Relaxed crystal structures

(H3O)2MnF6 (P321), relaxed in r2SCAN+rVV10:
{"group": "P321", "cell": {"a": 5.264, "c": 5.286}, "sites": [["Mn", "1a", 0, 0, 0], ["O", "2d", "1/3", "2/3", 0.3221], ["H", "6g", 0.143, 0.4944, 0.2679], ["F", "6g", 0.1422, 0.3204, 0.8]]}

NaMn(OH)4 (P-1), relaxed in r2SCAN+rVV10:
{"group": "P-1", "cell": {"a": 3.175, "b": 5.834, "c": 5.071, "alpha": 107.39, "beta": 95.61, "gamma": 88.11}, "sites": [["Mn", "1a", 0, 0, 0], ["Na", "1e", 0.5, 0.5, 0], ["O", "2i", 0.6013, 0.2073, 0.2189], ["O", "2i", 0.9592, 0.2046, 0.7599], ["H", "2i", 0.6788, 0.2326, 0.416], ["H", "2i", 1.1776, 0.1477, 0.6355]]}

MnO(OH)·H2O (P21), relaxed in r2SCAN+rVV10:
{"group": "P2_1", "cell": {"a": 2.857, "b": 4.63, "c": 7.914, "beta": 89.15}, "sites": [["Mn", "2a", 0.2493, 0.049, 0.1469], ["O", "2a", 0.7486, 0.2945, 0.0837], ["O", "2a", 0.7491, 0.8071, 0.2388], ["O", "2a", 0.2509, 0.3003, 0.414], ["H", "2a", 0.7568, 0.6109, 0.1858], ["H", "2a", 0.2142, 0.2845, 0.5377], ["H", "2a", 0.5641, 0.3786, 0.4003]]}

RbMn(OH)4 (P-1), relaxed in r2SCAN+rVV10:
{"group": "P-1", "cell": {"a": 3.238, "b": 7.468, "c": 4.852, "alpha": 109.16, "beta": 97.63, "gamma": 106.06}, "sites": [["Mn", "1a", 0, 0, 0], ["Rb", "1h", 0.5, 0.5, 0.5], ["O", "2i", 0.7214, 0.1386, 0.2855], ["O", "2i", 1.1387, 0.2232, 0.8695], ["H", "2i", 0.8193, 0.1343, 0.4831], ["H", "2i", 0.4267, 0.2303, 0.8294]]}

CsMn(OH)4 (P-1), relaxed in r2SCAN+rVV10:
{"group": "P-1", "cell": {"a": 3.369, "b": 7.7, "c": 4.86, "alpha": 107.45, "beta": 98.03, "gamma": 105.06}, "sites": [["Mn", "1a", 0, 0, 0], ["Cs", "1h", 0.5, 0.5, 0.5], ["O", "2i", 0.7163, 0.1295, 0.2721], ["O", "2i", 0.1221, 0.2108, 0.8554], ["H", "2i", 0.8134, 0.1289, 0.4717], ["H", "2i", 0.3889, 0.2079, 0.8047]]}

MnO(OH)·2H2O (P21), relaxed in r2SCAN+rVV10:
{"group": "P2_1", "cell": {"a": 2.853, "b": 4.645, "c": 11.06, "beta": 81.33}, "sites": [["Mn", "2a", 0.1946, 0.049, 0.1055], ["O", "2a", 0.7191, 0.2914, 0.0582], ["O", "2a", 0.6547, 0.8085, 0.1766], ["O", "2a", 0.0692, 0.2949, 0.298], ["O", "2a", 0.7287, 0.8325, 0.427], ["H", "2a", 0.6816, 0.6141, 0.1382], ["H", "2a", -0.0055, 0.146, 0.3611], ["H", "2a", 0.3799, 0.37, 0.3065], ["H", "2a", 0.7009, 0.7746, 0.343], ["H", "2a", 0.4072, -0.1206, 0.4638]]}

KMnH2F6 (P-1), relaxed in r2SCAN+rVV10:
{"group": "P-1", "cell": {"a": 4.633, "b": 6.144, "c": 5.025, "alpha": 110.33, "beta": 78.07, "gamma": 113.08}, "sites": [["Mn", "1a", 0, 0, 0], ["K", "1h", 0.5, 0.5, 0.5], ["F", "2i", 0.9313, 0.2712, 0.2496], ["F", "2i", 0.218, 0.9891, 0.269], ["F", "2i", 0.4597, 0.2453, 0.8631], ["H", "2i", 0.6108, 0.149, 0.8026]]}

LiMnH2F6 (P1), relaxed in r2SCAN+rVV10:
{"group": "P1", "cell": {"a": 5.286, "b": 4.621, "c": 4.656, "alpha": 63.71, "beta": 86.88, "gamma": 89.27}, "sites": [["Mn", "1a", 0, 0, 0], ["Li", "1a", 0.5072, 0.4855, 0.0263], ["F", "1a", 0.2934, 0.2693, -0.1708], ["F", "1a", 0.7185, 0.7496, 0.138], ["F", "1a", 0.8012, 0.3531, 0.8579], ["F", "1a", 0.206, 0.6578, 0.1232], ["F", "1a", -0.0458, 0.0271, 0.4921], ["F", "1a", 0.5074, 0.1179, 0.4729], ["H", "1a", 0.4205, 0.1946, 0.634], ["H", "1a", 0.7704, 0.0702, 0.487]]}

MnO(OH)·H2O (P21), relaxed in r2SCAN:
{"group": "P2_1", "cell": {"a": 2.865, "b": 4.671, "c": 7.997, "beta": 89.09}, "sites": [["Mn", "2a", 0.2485, 0.049, 0.1448], ["O", "2a", 0.7481, 0.2924, 0.0833], ["O", "2a", 0.7478, 0.8101, 0.2367], ["O", "2a", 0.2521, 0.3009, 0.4143], ["H", "2a", 0.7553, 0.6156, 0.1861], ["H", "2a", 0.2168, 0.2859, 0.5364], ["H", "2a", 0.5662, 0.3748, 0.3998]]}

Mn(OH)3 (P1), relaxed in r2SCAN+rVV10:
{"group": "P1", "cell": {"a": 5.65, "b": 4.907, "c": 5.026, "alpha": 81.7, "beta": 106.05, "gamma": 122.16}, "sites": [["Mn", "1a", 0.333, 0.665, 0], ["Mn", "1a", 0.6997, 0.3756, 0.0112], ["O", "1a", 0.4465, 0.0274, 0.212], ["O", "1a", 0.5775, 0.0131, 0.7703], ["O", "1a", 0.0839, 0.3496, 0.2097], ["O", "1a", 0.9311, 0.7053, 0.7912], ["O", "1a", 0.744, 0.6784, 0.2415], ["O", "1a", 0.2817, 0.3643, 0.7616], ["H", "1a", 0.4809, 0.0269, 0.415], ["H", "1a", 0.1654, 0.3797, 0.4127], ["H", "1a", 0.8504, 0.6586, 0.59], ["H", "1a", 0.8983, 0.9001, 0.2191], ["H", "1a", 0.1519, 0.1369, 0.8004], ["H", "1a", 0.7284, -0.0284, 0.7711]]}

LiMnH2F6 (P-1), relaxed in r2SCAN+rVV10:
{"group": "P-1", "cell": {"a": 4.599, "b": 4.648, "c": 5.248, "alpha": 113.94, "beta": 70.5, "gamma": 111.22}, "sites": [["Mn", "1a", 0, 0, 0], ["Li", "1h", 0.5, 0.5, 0.5], ["F", "2i", 0.8755, 0.366, 0.229], ["F", "2i", 0.2299, 0.0672, 0.2628], ["F", "2i", 0.4624, 0.2529, 0.7566], ["H", "2i", 0.6197, 0.1437, 0.7469]]}
